Relaxed structures: P41212 SiO2(100) on P3121 BeF2(10-10)

2 cells of SiO2(100) on 3 of BeF2(10-10), with [010] along [0001]; the film is strained by +2.8% and +0.9% in the plane and −0.2% along its normal. The learned potential PET-MAD placed the film on the substrate, for up to three pairs of terminations. DFT then relaxed up to 6 Å on each side of the interface, with the rest of the substrate held and the rest of the film rigid, and the same atoms of each slab alone.

The interface (45 Be, 90 F, 64 O and 32 Si atoms), relaxed in r2SCAN+rVV10:
231
Lattice="0 5.0933 0 -13.8384 0 0 0 0 53.76" pbc="T T F"
F -9.889 0.493 7.163
F -5.277 0.493 7.163
F -0.664 0.493 7.163
Be -9.319 1.45 8.015
Be -4.707 1.45 8.015
Be -0.094 1.45 8.015
F -9.915 2.797 8.346
F -5.302 2.797 8.346
F -0.689 2.797 8.346
F -12.758 1.13 8.933
F -8.145 1.13 8.933
F -3.532 1.13 8.933
F -11.87 3.918 9.486
F -7.257 3.918 9.486
F -2.644 3.918 9.486
Be -10.44 3.399 9.671
Be -5.827 3.399 9.671
Be -1.214 3.399 9.671
Be -12.736 5.08 9.989
Be -8.124 5.08 9.989
Be -3.511 5.08 9.989
F -9.565 4.565 10.183
F -4.952 4.565 10.183
F -0.339 4.565 10.183
F -10.411 2.254 10.724
F -5.798 2.254 10.724
F -1.186 2.254 10.724
F -12.208 0.557 11.317
F -7.595 0.557 11.317
F -2.982 0.557 11.317
Be -11.322 1.712 11.851
Be -6.709 1.712 11.851
Be -2.096 1.712 11.851
F -12.234 2.866 12.339
F -7.622 2.866 12.339
F -3.009 2.866 12.339
F -10.45 1.166 13.002
F -5.837 1.166 13.002
F -1.224 1.166 13.002
F -9.606 3.927 13.489
F -4.993 3.927 13.489
F -0.38 3.927 13.489
Be -12.784 3.396 13.683
Be -8.171 3.396 13.683
Be -3.558 3.396 13.683
Be -10.477 0 14.024
Be -5.864 0 14.024
Be -1.252 0 14.024
F -11.912 4.562 14.218
F -7.3 4.562 14.218
F -2.687 4.562 14.218
F -12.756 2.229 14.705
F -8.143 2.229 14.705
F -3.531 2.229 14.705
F -9.928 0.531 15.364
F -5.315 0.531 15.364
F -0.702 0.531 15.364
Be -13.642 1.698 15.851
Be -9.029 1.698 15.851
Be -4.416 1.698 15.851
F -9.928 2.864 16.338
F -5.315 2.864 16.338
F -0.702 2.864 16.338
F -12.756 1.166 16.997
F -8.143 1.166 16.997
F -3.531 1.166 16.997
F -11.912 3.927 17.484
F -7.3 3.927 17.484
F -2.687 3.927 17.484
Be -10.477 3.396 17.678
Be -5.864 3.396 17.678
Be -1.252 3.396 17.678
Be -12.784 0 18.018
Be -8.171 0 18.018
Be -3.558 0 18.018
F -9.606 4.562 18.213
F -4.993 4.562 18.213
F -0.38 4.562 18.213
F -10.45 2.229 18.7
F -5.837 2.229 18.7
F -1.224 2.229 18.7
F -12.234 0.531 19.358
F -7.621 0.531 19.358
F -3.008 0.531 19.358
Be -11.336 1.698 19.846
Be -6.723 1.698 19.846
Be -2.11 1.698 19.846
F -12.234 2.864 20.333
F -7.621 2.864 20.333
F -3.008 2.864 20.333
F -10.45 1.166 20.992
F -5.837 1.166 20.992
F -1.224 1.166 20.992
F -4.983 3.863 21.353
F -0.355 3.937 21.508
Be -8.188 3.434 21.625
F -9.615 4.004 21.583
Be -12.768 3.39 21.724
Be -3.559 3.36 21.693
Be -5.841 5.017 21.911
Be -1.234 0.01 22.04
Be -10.49 0.086 22.092
F -7.282 4.548 22.145
F -2.667 4.53 22.221
F -11.904 4.58 22.254
F -8.177 2.201 22.515
F -3.567 2.218 22.768
F -12.785 2.299 22.854
F -5.22 0.307 23.239
F -0.656 0.526 23.39
F -10 0.753 23.427
Be -4.476 1.51 23.828
Be -8.811 1.702 23.788
Be -13.572 1.61 24.037
F -5.555 2.554 24.253
F -7.697 0.874 24.426
F -9.154 2.994 24.639
F -0.679 2.673 24.732
F -3.786 0.88 25.051
F -12.628 0.997 25.111
Be -5.718 2.964 25.741
Be -9.563 3.868 25.848
F -11.046 4.131 25.772
Be -7.324 0.491 25.855
F -6.598 4.233 25.913
Be -0.907 3.531 25.985
F -2.058 4.516 26.002
F -4.307 3.473 26.115
Be -3.613 4.921 26.228
Be -12.211 0.02 26.321
F -8.796 0.044 26.346
F -6.509 1.716 26.415
F -13.458 4.151 26.48
F -9.039 2.814 27.057
F -1.366 2.442 27.207
O -4.021 0.459 27.566
O -11.762 0.646 27.642
Si -9.203 2.779 28.695
Si -1.774 2.541 28.798
Si -10.888 0.309 28.904
O -10.344 3.855 28.944
Si -3.422 0.084 28.97
O -9.56 1.265 29.002
O -2.945 3.606 28.967
O -2.112 1.048 29.246
O -7.777 3.144 29.326
O -0.436 3.091 29.493
O -4.371 0.273 30.265
O -11.598 0.522 30.33
Si -7.241 3.195 30.869
O -6.051 2.132 31.096
Si -0.27 3.372 31.084
O -6.743 4.691 31.161
Si -5.511 0.623 31.335
O -0.031 4.939 31.37
Si -12.586 0.821 31.537
O -12.929 2.401 31.602
O -8.512 2.875 31.814
O -1.643 2.932 31.81
O -4.97 0.488 32.856
O -11.941 0.448 32.952
Si -8.967 2.719 33.358
Si -2.048 2.719 33.358
O -9.466 1.194 33.559
O -2.547 1.194 33.559
O -10.174 3.742 33.684
O -3.255 3.742 33.684
Si -10.676 0.172 33.882
Si -3.757 0.172 33.882
O -7.687 3.009 34.299
O -0.768 3.009 34.299
O -11.153 0.368 35.41
O -4.234 0.368 35.41
Si -7.219 3.207 35.83
Si -0.3 3.207 35.83
O -13.641 4.732 36.03
O -6.722 4.732 36.03
O -12.932 2.183 36.157
O -6.013 2.183 36.157
Si -12.431 0.66 36.353
Si -5.512 0.66 36.353
O -8.499 2.914 36.77
O -1.58 2.914 36.77
O -11.953 0.463 37.881
O -5.034 0.463 37.881
Si -8.967 2.719 38.301
Si -2.048 2.719 38.301
O -9.466 1.194 38.502
O -2.547 1.194 38.502
O -10.174 3.742 38.627
O -3.255 3.742 38.627
Si -10.676 0.172 38.825
Si -3.757 0.172 38.825
O -7.687 3.009 39.242
O -0.768 3.009 39.242
O -11.153 0.368 40.352
O -4.234 0.368 40.352
Si -7.219 3.207 40.772
Si -0.3 3.207 40.772
O -13.641 4.732 40.973
O -6.722 4.732 40.973
O -12.932 2.183 41.099
O -6.013 2.183 41.099
Si -12.431 0.66 41.296
Si -5.512 0.66 41.296
O -8.499 2.914 41.712
O -1.58 2.914 41.712
O -11.958 0.492 42.841
O -5.039 0.492 42.841
Si -8.932 2.762 43.259
Si -2.013 2.762 43.259
O -9.462 1.245 43.489
O -2.543 1.245 43.489
O -10.156 3.783 43.544
O -3.237 3.783 43.544
Si -10.645 0.198 43.75
Si -3.726 0.198 43.75
O -7.626 3.075 44.145
O -0.707 3.075 44.145
O -11.242 0.365 45.276
O -4.323 0.365 45.276
Si -12.7 0.713 45.752
Si -5.781 0.713 45.752
Si -7.519 3.163 45.802
Si -0.6 3.163 45.802
O -13.042 2.204 46.046
O -6.123 2.204 46.046
O -13.737 4.686 46.036
O -6.818 4.686 46.036
O -8.783 2.841 46.588
O -1.863 2.841 46.588

The strained slab of P41212 SiO2(100) alone (64 O and 32 Si atoms), relaxed in r2SCAN+rVV10:
96
Lattice="0 5.0933 0 -13.8384 0 0 0 0 32" pbc="T T F"
O -12.282 0.574 6.829
O -5.366 0.576 6.832
O -9.612 1.22 7.297
O -2.695 1.222 7.296
O -10.258 3.839 7.263
O -3.339 3.841 7.262
Si -10.983 0.243 7.549
Si -4.065 0.244 7.549
Si -9.237 2.708 7.534
Si -2.319 2.71 7.533
O -7.788 3.033 8.045
O -0.87 3.034 8.046
O -11.055 0.28 9.211
O -4.136 0.281 9.211
Si -7.182 3.172 9.566
Si -0.263 3.172 9.567
O -12.921 2.119 9.821
O -6.001 2.119 9.821
O -13.599 4.671 9.792
O -6.68 4.672 9.792
Si -12.382 0.608 10.066
Si -5.463 0.608 10.066
O -8.49 2.88 10.483
O -1.571 2.88 10.483
O -11.963 0.478 11.625
O -5.043 0.478 11.625
Si -8.966 2.721 12.024
Si -2.046 2.721 12.024
O -9.465 1.197 12.225
O -2.546 1.197 12.225
O -10.172 3.745 12.351
O -3.253 3.745 12.351
Si -10.675 0.175 12.548
Si -3.756 0.175 12.548
O -7.686 3.012 12.965
O -0.767 3.012 12.965
O -11.152 0.37 14.076
O -4.233 0.37 14.076
Si -7.218 3.209 14.496
Si -0.299 3.209 14.496
O -13.64 4.734 14.697
O -6.721 4.734 14.697
O -12.93 2.186 14.823
O -6.011 2.186 14.823
Si -12.429 0.663 15.02
Si -5.51 0.663 15.02
O -8.498 2.917 15.436
O -1.578 2.917 15.436
O -11.952 0.466 16.548
O -5.033 0.466 16.548
Si -8.966 2.721 16.967
Si -2.046 2.721 16.967
O -9.465 1.197 17.168
O -2.546 1.197 17.168
O -10.172 3.745 17.294
O -3.253 3.745 17.294
Si -10.675 0.175 17.491
Si -3.756 0.175 17.491
O -7.686 3.012 17.908
O -0.767 3.012 17.908
O -11.152 0.37 19.019
O -4.233 0.37 19.019
Si -7.218 3.209 19.439
Si -0.299 3.209 19.439
O -13.64 4.734 19.639
O -6.721 4.734 19.639
O -12.93 2.186 19.766
O -6.011 2.186 19.766
Si -12.429 0.663 19.962
Si -5.51 0.663 19.962
O -8.498 2.917 20.379
O -1.578 2.917 20.379
O -11.956 0.495 21.508
O -5.037 0.495 21.508
Si -8.931 2.764 21.926
Si -2.012 2.764 21.926
O -9.461 1.248 22.155
O -2.542 1.248 22.155
O -10.155 3.786 22.211
O -3.235 3.786 22.211
Si -10.643 0.2 22.416
Si -3.724 0.2 22.416
O -7.625 3.077 22.812
O -0.705 3.077 22.812
O -11.241 0.368 23.943
O -4.321 0.368 23.943
Si -12.699 0.715 24.418
Si -5.78 0.715 24.418
Si -7.518 3.166 24.468
Si -0.599 3.166 24.468
O -13.041 2.207 24.712
O -6.122 2.207 24.712
O -13.736 4.688 24.702
O -6.817 4.688 24.702
O -8.781 2.844 25.254
O -1.862 2.844 25.254

The interface (45 Be, 90 F, 64 O and 32 Si atoms), relaxed in r2SCAN+rVV10:
231
Lattice="0 5.0933 0 -13.8384 0 0 0 0 53.76" pbc="T T F"
F -12.696 1.489 7.45
F -8.083 1.489 7.45
F -3.471 1.489 7.45
F -11.594 4.191 7.601
F -6.981 4.191 7.601
F -2.368 4.191 7.601
Be -12.568 0.248 8.171
Be -7.955 0.248 8.171
Be -3.342 0.248 8.171
Be -10.428 3.613 8.299
Be -5.816 3.613 8.299
Be -1.203 3.613 8.299
F -9.28 4.516 8.422
F -4.667 4.516 8.422
F -0.054 4.516 8.422
F -10.427 2.386 9.136
F -5.814 2.386 9.136
F -1.202 2.386 9.136
F -12.017 0.474 9.654
F -7.404 0.474 9.654
F -2.792 0.474 9.654
Be -11.319 1.706 10.226
Be -6.707 1.706 10.226
Be -2.094 1.706 10.226
F -12.279 2.815 10.72
F -7.666 2.815 10.72
F -3.054 2.815 10.72
F -10.435 1.204 11.393
F -5.822 1.204 11.393
F -1.209 1.204 11.393
F -9.604 3.95 11.849
F -4.992 3.95 11.849
F -0.379 3.95 11.849
Be -12.789 3.393 12.059
Be -8.176 3.393 12.059
Be -3.563 3.393 12.059
Be -10.478 0.018 12.396
Be -5.865 0.018 12.396
Be -1.253 0.018 12.396
F -11.912 4.562 12.594
F -7.3 4.562 12.594
F -2.687 4.562 12.594
F -12.756 2.229 13.082
F -8.143 2.229 13.082
F -3.531 2.229 13.082
F -9.928 0.531 13.74
F -5.315 0.531 13.74
F -0.702 0.531 13.74
Be -13.642 1.698 14.227
Be -9.029 1.698 14.227
Be -4.416 1.698 14.227
F -9.928 2.864 14.715
F -5.315 2.864 14.715
F -0.702 2.864 14.715
F -12.756 1.166 15.373
F -8.143 1.166 15.373
F -3.531 1.166 15.373
F -11.912 3.927 15.861
F -7.3 3.927 15.861
F -2.687 3.927 15.861
Be -10.477 3.396 16.055
Be -5.864 3.396 16.055
Be -1.252 3.396 16.055
Be -12.784 0 16.395
Be -8.171 0 16.395
Be -3.558 0 16.395
F -9.606 4.562 16.589
F -4.993 4.562 16.589
F -0.38 4.562 16.589
F -10.45 2.229 17.076
F -5.837 2.229 17.076
F -1.224 2.229 17.076
F -12.234 0.531 17.735
F -7.621 0.531 17.735
F -3.008 0.531 17.735
Be -11.336 1.698 18.222
Be -6.723 1.698 18.222
Be -2.11 1.698 18.222
F -12.234 2.864 18.709
F -7.621 2.864 18.709
F -3.008 2.864 18.709
F -10.45 1.166 19.368
F -5.837 1.166 19.368
F -1.224 1.166 19.368
F -9.606 3.927 19.855
F -4.993 3.927 19.855
F -0.38 3.927 19.855
Be -12.784 3.396 20.049
Be -8.171 3.396 20.049
Be -3.558 3.396 20.049
Be -10.477 0 20.39
Be -5.864 0 20.39
Be -1.252 0 20.39
F -11.912 4.562 20.584
F -7.3 4.562 20.584
F -2.687 4.562 20.584
F -12.756 2.229 21.071
F -8.143 2.229 21.071
F -3.531 2.229 21.071
F -0.661 0.498 21.718
F -9.932 0.574 21.733
F -5.354 0.557 21.731
Be -4.487 1.764 22.144
Be -9.052 1.747 22.234
Be -13.556 1.585 22.295
F -5.398 3.018 22.307
F -9.894 2.929 22.804
F -0.606 2.548 23.129
F -12.601 0.901 23.315
F -3.652 1.312 23.353
F -2.545 4.064 23.384
F -8.234 1.282 23.463
F -7.278 4.138 23.639
Be -5.883 3.52 23.655
F -11.798 3.78 24.133
Be -3.463 5.057 24.103
Be -10.33 3.369 24.225
Be -1.396 3.371 24.21
F -4.889 4.463 24.337
Be -8.035 0.115 24.438
F -5.989 2.199 24.418
Be -12.726 4.97 24.491
F -0.338 4.471 24.674
F -9.435 4.568 24.781
F -10.203 2.204 25.259
F -2.816 0.215 25.446
F -2.114 2.593 25.368
F -7.184 0.574 25.71
F -12.052 0.547 25.764
Be -6.047 1.671 25.817
Be -10.747 1.163 26.242
Be -2.959 1.51 26.296
F -4.644 1.58 26.34
F -6.698 2.967 26.685
F -13.04 3.099 26.764
O -9.994 0.851 27.469
O -2.531 1.371 27.716
Si -13.598 3.261 28.246
Si -7.124 3.042 28.285
O -0.895 4.392 28.267
O -8.272 4.134 28.357
O -7.616 1.549 28.521
Si -8.901 0.536 28.562
Si -1.454 0.779 28.689
O -0.184 1.802 28.763
O -5.768 3.387 29.046
O -12.321 3.713 29.124
O -9.436 0.635 30.076
O -2.053 0.639 30.201
Si -5.144 3.488 30.555
Si -12.066 3.712 30.715
O -3.986 2.399 30.779
O -4.547 4.961 30.756
O -10.854 2.678 31.033
O -11.761 0.143 31.147
Si -3.37 0.93 31.073
Si -10.48 1.115 31.204
O -13.381 3.252 31.522
O -6.41 3.262 31.535
O -2.949 0.834 32.635
O -9.836 0.904 32.657
Si -13.802 3.096 33.072
Si -6.883 3.096 33.072
O -7.382 1.572 33.273
O -0.463 1.572 33.273
O -8.089 4.12 33.398
O -1.17 4.12 33.398
Si -8.592 0.55 33.596
Si -1.673 0.55 33.596
O -12.522 3.387 34.013
O -5.603 3.387 34.013
O -9.069 0.746 35.123
O -2.15 0.746 35.123
Si -12.054 3.584 35.544
Si -5.135 3.584 35.544
O -11.557 0.016 35.744
O -4.638 0.016 35.744
O -10.847 2.561 35.87
O -3.928 2.561 35.87
Si -10.346 1.038 36.067
Si -3.427 1.038 36.067
O -13.334 3.292 36.484
O -6.415 3.292 36.484
O -9.869 0.841 37.595
O -2.95 0.841 37.595
Si -13.802 3.096 38.015
Si -6.883 3.096 38.015
O -7.382 1.572 38.216
O -0.463 1.572 38.216
O -8.089 4.12 38.341
O -1.17 4.12 38.341
Si -8.592 0.55 38.538
Si -1.673 0.55 38.538
O -12.522 3.387 38.955
O -5.603 3.387 38.955
O -9.069 0.746 40.066
O -2.15 0.746 40.066
Si -12.054 3.584 40.486
Si -5.135 3.584 40.486
O -11.557 0.016 40.687
O -4.638 0.016 40.687
O -10.847 2.561 40.813
O -3.928 2.561 40.813
Si -10.346 1.038 41.01
Si -3.427 1.038 41.01
O -13.334 3.292 41.426
O -6.415 3.292 41.426
O -9.873 0.87 42.555
O -2.954 0.87 42.555
Si -13.767 3.14 42.973
Si -6.848 3.14 42.973
O -7.378 1.623 43.203
O -0.459 1.623 43.203
O -8.072 4.161 43.258
O -1.152 4.161 43.258
Si -8.56 0.576 43.464
Si -1.641 0.576 43.464
O -12.461 3.453 43.859
O -5.542 3.453 43.859
O -9.158 0.743 44.99
O -2.238 0.743 44.99
Si -10.616 1.091 45.466
Si -3.697 1.091 45.466
Si -12.354 3.541 45.516
Si -5.435 3.541 45.516
O -11.653 5.064 45.75
O -4.734 5.064 45.75
O -10.958 2.582 45.76
O -4.039 2.582 45.76
O -13.617 3.219 46.302
O -6.698 3.219 46.302

The interface (45 Be, 90 F, 64 O and 32 Si atoms), relaxed in r2SCAN+rVV10:
231
Lattice="0 5.0933 0 -13.8384 0 0 0 0 56" pbc="T T F"
F -9.889 0.493 7.594
F -5.277 0.493 7.594
F -0.664 0.493 7.594
Be -9.319 1.45 8.447
Be -4.707 1.45 8.447
Be -0.094 1.45 8.447
F -9.915 2.797 8.777
F -5.302 2.797 8.777
F -0.689 2.797 8.777
F -12.758 1.13 9.364
F -8.145 1.13 9.364
F -3.532 1.13 9.364
F -11.87 3.918 9.918
F -7.257 3.918 9.918
F -2.644 3.918 9.918
Be -10.44 3.399 10.102
Be -5.827 3.399 10.102
Be -1.214 3.399 10.102
Be -12.736 5.08 10.421
Be -8.124 5.08 10.421
Be -3.511 5.08 10.421
F -9.565 4.565 10.614
F -4.952 4.565 10.614
F -0.339 4.565 10.614
F -10.411 2.254 11.155
F -5.798 2.254 11.155
F -1.186 2.254 11.155
F -12.208 0.557 11.748
F -7.595 0.557 11.748
F -2.982 0.557 11.748
Be -11.322 1.712 12.282
Be -6.709 1.712 12.282
Be -2.096 1.712 12.282
F -12.234 2.866 12.77
F -7.622 2.866 12.77
F -3.009 2.866 12.77
F -10.45 1.166 13.433
F -5.837 1.166 13.433
F -1.224 1.166 13.433
F -9.606 3.927 13.92
F -4.993 3.927 13.92
F -0.38 3.927 13.92
Be -12.784 3.396 14.114
Be -8.171 3.396 14.114
Be -3.558 3.396 14.114
Be -10.477 0 14.455
Be -5.864 0 14.455
Be -1.252 0 14.455
F -11.912 4.562 14.649
F -7.3 4.562 14.649
F -2.687 4.562 14.649
F -12.756 2.229 15.136
F -8.143 2.229 15.136
F -3.531 2.229 15.136
F -9.928 0.531 15.795
F -5.315 0.531 15.795
F -0.702 0.531 15.795
Be -13.642 1.698 16.282
Be -9.029 1.698 16.282
Be -4.416 1.698 16.282
F -9.928 2.864 16.769
F -5.315 2.864 16.769
F -0.702 2.864 16.769
F -12.756 1.166 17.428
F -8.143 1.166 17.428
F -3.531 1.166 17.428
F -11.912 3.927 17.915
F -7.3 3.927 17.915
F -2.687 3.927 17.915
Be -10.477 3.396 18.109
Be -5.864 3.396 18.109
Be -1.252 3.396 18.109
Be -12.784 0 18.45
Be -8.171 0 18.45
Be -3.558 0 18.45
F -9.606 4.562 18.644
F -4.993 4.562 18.644
F -0.38 4.562 18.644
F -10.45 2.229 19.131
F -5.837 2.229 19.131
F -1.224 2.229 19.131
F -12.234 0.531 19.79
F -7.621 0.531 19.79
F -3.008 0.531 19.79
Be -11.336 1.698 20.277
Be -6.723 1.698 20.277
Be -2.11 1.698 20.277
F -12.234 2.864 20.764
F -7.621 2.864 20.764
F -3.008 2.864 20.764
F -10.45 1.166 21.423
F -5.837 1.166 21.423
F -1.224 1.166 21.423
F -5.014 3.834 21.736
F -0.357 3.955 21.941
F -9.629 3.976 21.992
Be -8.193 3.438 22.068
Be -3.58 3.359 22.09
Be -12.773 3.402 22.162
Be -5.855 4.996 22.3
Be -1.259 0.015 22.464
Be -10.464 0.082 22.525
F -7.318 4.61 22.5
F -2.694 4.528 22.622
F -11.887 4.585 22.682
F -3.536 2.17 23.09
F -8.131 2.336 23.128
F -12.839 2.344 23.333
F -5.217 0.231 23.628
F -0.717 0.557 23.813
F -9.898 0.728 23.85
Be -4.35 1.383 24.15
Be -8.691 1.611 24.341
Be -13.518 1.502 24.486
F -5.382 2.416 24.694
F -7.577 0.695 24.851
F -3.446 0.644 25.134
F -12.46 0.662 25.236
F -8.935 2.685 25.508
F -0.445 2.395 25.569
Be -5.493 2.876 26.16
Be -7.116 0.401 26.287
F -10.806 4.039 26.342
F -6.293 4.196 26.332
F -1.793 4.431 26.364
Be -3.35 4.809 26.401
F -4.029 3.336 26.459
Be -0.661 3.482 26.634
Be -9.346 3.726 26.573
Be -11.999 5.092 26.585
F -6.381 1.686 26.832
F -8.512 4.997 26.895
F -13.207 4.146 27.031
O -3.887 0.524 27.559
O -11.579 0.988 27.663
F -9.018 2.934 28.114
F -1.25 2.877 28.24
Si -3.767 0.619 29.106
Si -11.24 0.811 29.18
O -10.035 4.821 29.49
O -3.355 2.132 29.569
Si -2.145 3.157 29.595
Si -9.594 3.299 29.623
O -2.591 4.685 29.645
O -10.763 2.238 29.83
O -5.153 0.301 29.894
O -12.502 0.285 30.061
O -8.441 3.112 30.706
O -1.173 2.835 30.806
Si -5.646 0.225 31.422
Si -12.608 0.039 31.647
O -6.857 1.268 31.694
O -6.143 3.816 31.73
Si -7.365 2.786 31.882
O -12.835 3.565 31.976
Si -0.273 2.581 32.106
O -13.779 1.006 32.211
O -11.235 0.488 32.367
O -4.388 0.551 32.38
O -7.972 2.957 33.37
O -0.995 2.986 33.471
Si -10.858 0.713 33.916
Si -3.939 0.713 33.916
O -10.359 2.237 34.118
O -3.439 2.237 34.118
O -9.651 4.783 34.243
O -2.732 4.783 34.243
Si -9.149 3.26 34.44
Si -2.229 3.26 34.44
O -12.138 0.422 34.857
O -5.218 0.422 34.857
O -8.671 3.064 35.968
O -1.752 3.064 35.968
Si -12.606 0.225 36.388
Si -5.687 0.225 36.388
O -13.103 3.793 36.589
O -6.184 3.793 36.589
O -13.812 1.248 36.715
O -6.893 1.248 36.715
Si -7.394 2.771 36.912
Si -0.475 2.771 36.912
O -11.326 0.517 37.328
O -4.407 0.517 37.328
O -7.872 2.968 38.44
O -0.952 2.968 38.44
Si -10.858 0.713 38.859
Si -3.939 0.713 38.859
O -10.359 2.237 39.06
O -3.439 2.237 39.06
O -9.651 4.783 39.186
O -2.732 4.783 39.186
Si -9.149 3.26 39.383
Si -2.229 3.26 39.383
O -12.138 0.422 39.8
O -5.218 0.422 39.8
O -8.671 3.064 40.911
O -1.752 3.064 40.911
Si -12.606 0.225 41.331
Si -5.687 0.225 41.331
O -13.103 3.793 41.532
O -6.184 3.793 41.532
O -13.812 1.248 41.658
O -6.893 1.248 41.658
Si -7.394 2.771 41.855
Si -0.475 2.771 41.855
O -11.326 0.517 42.271
O -4.407 0.517 42.271
O -7.82 2.995 43.402
O -0.9 2.995 43.402
Si -10.752 0.781 43.741
Si -3.832 0.781 43.741
O -10.324 2.321 43.844
O -3.405 2.321 43.844
O -9.562 4.851 44.081
O -2.642 4.851 44.081
Si -9.124 3.301 44.315
Si -2.205 3.301 44.315
O -11.959 0.553 44.825
O -5.04 0.553 44.825
Si -13.07 0.163 45.856
Si -6.151 0.163 45.856
O -8.808 3.052 45.856
O -1.888 3.052 45.856
O -13.241 3.734 46.129
O -6.321 3.734 46.129
O -7.051 1.261 46.455
O -0.132 1.261 46.455
Si -7.568 2.821 46.918
Si -0.649 2.821 46.918
O -7.716 3.084 48.397
O -0.797 3.084 48.397

The strained slab of P41212 SiO2(100) alone (64 O and 32 Si atoms), relaxed in r2SCAN+rVV10:
96
Lattice="0 5.0933 0 -13.8384 0 0 0 0 34.56" pbc="T T F"
O -11.163 0.194 6.815
O -4.245 0.191 6.814
Si -11.026 0.619 8.254
Si -4.107 0.617 8.253
O -10.468 2.183 8.632
O -3.548 2.181 8.63
O -9.836 4.819 9.155
O -2.917 4.817 9.154
O -12.284 0.507 9.329
O -5.365 0.507 9.328
Si -9.596 3.288 9.253
Si -2.677 3.286 9.252
O -8.455 2.876 10.25
O -1.537 2.875 10.25
Si -12.588 0.203 10.853
Si -5.668 0.203 10.853
O -13.021 3.739 11.077
O -6.102 3.74 11.077
O -13.776 1.172 11.379
O -6.856 1.172 11.378
Si -7.3 2.712 11.387
Si -0.381 2.712 11.387
O -11.281 0.49 11.771
O -4.362 0.491 11.771
O -7.908 3.018 12.842
O -0.989 3.018 12.842
Si -10.86 0.71 13.309
Si -3.941 0.71 13.309
O -10.361 2.234 13.51
O -3.442 2.234 13.51
O -9.654 4.78 13.635
O -2.734 4.78 13.635
Si -9.151 3.257 13.832
Si -2.232 3.257 13.832
O -12.14 0.419 14.249
O -5.221 0.419 14.249
O -8.674 3.061 15.36
O -1.755 3.061 15.36
Si -12.608 0.222 15.78
Si -5.689 0.222 15.78
O -13.105 3.79 15.981
O -6.186 3.79 15.981
O -13.815 1.246 16.107
O -6.896 1.246 16.107
Si -7.397 2.769 16.304
Si -0.478 2.769 16.304
O -11.328 0.515 16.721
O -4.409 0.515 16.721
O -7.874 2.966 17.832
O -0.955 2.966 17.832
Si -10.86 0.71 18.252
Si -3.941 0.71 18.252
O -10.361 2.234 18.453
O -3.442 2.234 18.453
O -9.654 4.78 18.578
O -2.734 4.78 18.578
Si -9.151 3.257 18.775
Si -2.232 3.257 18.775
O -12.14 0.419 19.192
O -5.221 0.419 19.192
O -8.674 3.061 20.303
O -1.755 3.061 20.303
Si -12.608 0.222 20.723
Si -5.689 0.222 20.723
O -13.105 3.79 20.924
O -6.186 3.79 20.924
O -13.815 1.246 21.05
O -6.896 1.246 21.05
Si -7.397 2.769 21.247
Si -0.478 2.769 21.247
O -11.328 0.515 21.663
O -4.409 0.515 21.663
O -7.822 2.992 22.794
O -0.903 2.992 22.794
Si -10.754 0.778 23.133
Si -3.835 0.778 23.133
O -10.326 2.318 23.236
O -3.407 2.318 23.236
O -9.564 4.848 23.473
O -2.645 4.848 23.473
Si -9.126 3.298 23.707
Si -2.207 3.298 23.707
O -11.962 0.551 24.217
O -5.043 0.551 24.217
Si -13.073 0.16 25.248
Si -6.154 0.16 25.248
O -8.81 3.049 25.248
O -1.891 3.049 25.248
O -13.243 3.731 25.521
O -6.324 3.731 25.521
O -7.054 1.258 25.847
O -0.135 1.258 25.847
Si -7.571 2.818 26.31
Si -0.652 2.818 26.31
O -7.719 3.082 27.789
O -0.799 3.082 27.789
